Relaxed crystal structures

ZrTe4 (I41/amd), relaxed in r2SCAN:
{"group": "I4_1/amd", "origin": 2, "cell": {"a": 9.612, "c": 6.787}, "sites": [["Zr", "4a", 0, 0.75, 0.125], ["Te", "16h", 0, 0.0612, 0.2093]]}
